Relaxed crystal structures

Ca3ZnS4 (P-43m), relaxed in r2SCAN:
{"group": "P-43m", "cell": {"a": 6.057}, "sites": [["Ca", "3c", 0, 0.5, 0.5], ["Zn", "1a", 0, 0, 0], ["S", "4e", 0.2282, 0.2282, 0.2282]]}

CaS (F-43m), relaxed in r2SCAN:
{"group": "F-43m", "cell": {"a": 6.285}, "sites": [["Ca", "4a", 0, 0, 0], ["S", "4c", 0.25, 0.25, 0.25]]}

Ca3CdS4 (P-43m), relaxed in r2SCAN:
{"group": "P-43m", "cell": {"a": 6.184}, "sites": [["Ca", "3c", 0, 0.5, 0.5], ["Cd", "1a", 0, 0, 0], ["S", "4e", 0.2412, 0.2412, 0.2412]]}
